Relaxed structures: K(110) on TaN(001) (rock salt structure)

The metal film is strained to fit the substrate, and the learned potential PET-MAD placed it. DFT then relaxed the substrate's upper half and the film's two nearest planes, with the rest of the film rigid.

The substrate's slab alone (48 N and 48 Ta atoms), relaxed in r2SCAN+rVV10:
96
Lattice="9.3063 0 0 0 12.4084 0 0 0 32.7107" pbc="T T F"
N 1.542 1.561 5.5
N 4.644 1.561 5.5
N 7.746 1.561 5.5
N 1.542 4.663 5.5
N 4.644 4.663 5.5
N 7.746 4.663 5.5
N 1.542 7.765 5.5
N 4.644 7.765 5.5
N 7.746 7.765 5.5
N 1.542 10.867 5.5
N 4.644 10.867 5.5
N 7.746 10.867 5.5
Ta 3.093 0.009 5.83
Ta 6.195 0.009 5.83
Ta 9.297 0.009 5.83
Ta 3.093 3.111 5.83
Ta 6.195 3.111 5.83
Ta 9.297 3.111 5.83
Ta 3.093 6.213 5.83
Ta 6.195 6.213 5.83
Ta 9.297 6.213 5.83
Ta 3.093 9.315 5.83
Ta 6.195 9.315 5.83
Ta 9.297 9.315 5.83
N 0 0 7.877
N 3.102 0 7.877
N 6.204 0 7.877
Ta 1.551 1.551 7.877
Ta 4.653 1.551 7.877
Ta 7.755 1.551 7.877
N 0 3.102 7.877
N 3.102 3.102 7.877
N 6.204 3.102 7.877
Ta 1.551 4.653 7.877
Ta 4.653 4.653 7.877
Ta 7.755 4.653 7.877
N 0 6.204 7.877
N 3.102 6.204 7.877
N 6.204 6.204 7.877
Ta 1.551 7.755 7.877
Ta 4.653 7.755 7.877
Ta 7.755 7.755 7.877
N 0 9.306 7.877
N 3.102 9.306 7.877
N 6.204 9.306 7.877
Ta 1.551 10.857 7.877
Ta 4.653 10.857 7.877
Ta 7.755 10.857 7.877
N 4.788 1.744 10.026
N 4.467 4.679 10.048
N 7.909 4.752 10.049
N 1.393 7.935 10.041
N 7.537 10.918 10.034
Ta 6.018 0.017 10.147
N 1.509 1.423 10.061
N 7.668 1.537 10.089
Ta -0.001 3.071 10.149
N 1.627 4.556 10.064
Ta 2.957 6.301 10.145
N 4.639 7.694 10.051
N 7.842 7.707 10.086
N 4.633 10.744 10.058
N 1.663 10.932 10.063
Ta 9.25 12.304 10.143
Ta 3.235 0.08 10.157
Ta 3.068 2.969 10.213
Ta 6.251 3.317 10.19
Ta 6.196 6.111 10.153
Ta 0.188 6.177 10.16
Ta 3.073 9.239 10.241
Ta 6.215 9.226 10.245
Ta 9.235 9.503 10.197
Ta 4.57 1.464 12.122
Ta 4.798 4.684 12.125
Ta 1.647 7.737 12.145
Ta 7.775 10.791 12.14
Ta 1.427 1.642 12.189
Ta 7.883 1.702 12.195
Ta 1.454 4.482 12.197
Ta 7.915 4.525 12.183
Ta 7.694 7.804 12.161
Ta 4.701 7.851 12.178
Ta 4.625 10.731 12.171
Ta 1.592 10.753 12.159
N 6.213 0.006 12.277
N 3.149 6.145 12.317
N 0.018 6.214 12.349
N 3.144 3.112 12.447
N 6.205 3.056 12.447
N 6.273 6.199 12.422
N 3.045 12.381 12.394
N 9.293 12.386 12.376
N 0.017 9.241 12.486
N 3.108 9.253 12.692
N 6.224 9.345 12.654
N 0.02 3.088 13.013

The strained film alone (24 K atoms), relaxed in r2SCAN+rVV10:
24
Lattice="9.3063 0 0 0 12.4084 0 0 0 32.7107" pbc="T T F"
K 6.821 6.911 15.425
K 4.034 2.898 15.506
K 2.24 6.876 15.456
K 8.753 2.879 15.587
K 1.35 11.205 15.629
K 6.005 11.235 15.613
K 4.304 8.73 19.267
K 8.955 8.701 19.254
K 3.084 0.523 19.413
K 7.742 0.491 19.444
K 1.348 4.606 19.407
K 5.986 4.592 19.358
K 4.446 2.521 23.19
K 9.099 2.521 23.19
K 2.895 6.657 23.19
K 7.548 6.657 23.19
K 1.344 10.793 23.19
K 5.997 10.793 23.19
K 2.895 0.452 26.939
K 7.548 0.452 26.939
K 1.344 4.589 26.939
K 5.997 4.589 26.939
K 4.446 8.725 26.939
K 9.099 8.725 26.939

The substrate's slab alone (48 N and 48 Ta atoms), relaxed in r2SCAN+rVV10:
96
Lattice="9.3063 0 0 0 12.4084 0 0 0 32.7107" pbc="T T F"
N 1.542 1.561 5.5
N 4.644 1.561 5.5
N 7.746 1.561 5.5
N 1.542 4.663 5.5
N 4.644 4.663 5.5
N 7.746 4.663 5.5
N 1.542 7.765 5.5
N 4.644 7.765 5.5
N 7.746 7.765 5.5
N 1.542 10.867 5.5
N 4.644 10.867 5.5
N 7.746 10.867 5.5
Ta 3.093 0.009 5.83
Ta 6.195 0.009 5.83
Ta 9.297 0.009 5.83
Ta 3.093 3.111 5.83
Ta 6.195 3.111 5.83
Ta 9.297 3.111 5.83
Ta 3.093 6.213 5.83
Ta 6.195 6.213 5.83
Ta 9.297 6.213 5.83
Ta 3.093 9.315 5.83
Ta 6.195 9.315 5.83
Ta 9.297 9.315 5.83
N 0 0 7.877
N 3.102 0 7.877
N 6.204 0 7.877
Ta 1.551 1.551 7.877
Ta 4.653 1.551 7.877
Ta 7.755 1.551 7.877
N 0 3.102 7.877
N 3.102 3.102 7.877
N 6.204 3.102 7.877
Ta 1.551 4.653 7.877
Ta 4.653 4.653 7.877
Ta 7.755 4.653 7.877
N 0 6.204 7.877
N 3.102 6.204 7.877
N 6.204 6.204 7.877
Ta 1.551 7.755 7.877
Ta 4.653 7.755 7.877
Ta 7.755 7.755 7.877
N 0 9.306 7.877
N 3.102 9.306 7.877
N 6.204 9.306 7.877
Ta 1.551 10.857 7.877
Ta 4.653 10.857 7.877
Ta 7.755 10.857 7.877
N 1.55 1.566 10.047
N 4.652 1.566 10.047
N 7.754 1.566 10.047
N 1.55 4.668 10.047
N 4.652 4.668 10.047
N 7.754 4.668 10.047
N 1.55 7.77 10.047
N 4.652 7.77 10.047
N 7.754 7.77 10.047
N 1.55 10.872 10.047
N 4.652 10.872 10.047
N 7.754 10.872 10.047
Ta 3.101 0.013 10.208
Ta 6.203 0.013 10.208
Ta 9.305 0.013 10.208
Ta 3.101 3.115 10.208
Ta 6.203 3.115 10.208
Ta 9.305 3.115 10.208
Ta 3.101 6.217 10.208
Ta 6.203 6.217 10.208
Ta 9.305 6.217 10.208
Ta 3.101 9.319 10.208
Ta 6.203 9.319 10.208
Ta 9.305 9.319 10.208
Ta 1.55 1.549 12.149
Ta 4.652 1.549 12.149
Ta 7.754 1.549 12.149
Ta 1.55 4.651 12.149
Ta 4.652 4.651 12.149
Ta 7.754 4.651 12.149
Ta 1.55 7.753 12.149
Ta 4.652 7.753 12.149
Ta 7.754 7.753 12.149
Ta 1.55 10.855 12.149
Ta 4.652 10.855 12.149
Ta 7.754 10.855 12.149
N 0.001 -0.001 12.516
N 3.103 -0.001 12.516
N 6.205 -0.001 12.516
N 0.001 3.101 12.516
N 3.103 3.101 12.516
N 6.205 3.101 12.516
N 0.001 6.203 12.516
N 3.103 6.203 12.516
N 6.205 6.203 12.516
N 0.001 9.306 12.516
N 3.103 9.306 12.516
N 6.205 9.306 12.516

The strained film alone (24 K atoms), relaxed in r2SCAN+rVV10:
24
Lattice="9.3063 0 0 0 12.4084 0 0 0 32.7107" pbc="T T F"
K 4.181 2.692 14.583
K 8.835 2.692 14.583
K 2.63 6.828 14.583
K 7.284 6.828 14.583
K 1.079 10.964 14.583
K 5.732 10.964 14.583
K 2.62 0.629 18.463
K 7.273 0.629 18.463
K 1.069 4.765 18.463
K 5.722 4.765 18.463
K 4.171 8.902 18.463
K 8.825 8.902 18.463
K 4.176 2.693 22.157
K 8.829 2.693 22.157
K 2.625 6.829 22.157
K 7.278 6.829 22.157
K 1.074 10.965 22.157
K 5.727 10.965 22.157
K 2.625 0.625 25.905
K 7.278 0.625 25.905
K 1.074 4.761 25.905
K 5.727 4.761 25.905
K 4.176 8.897 25.905
K 8.829 8.897 25.905
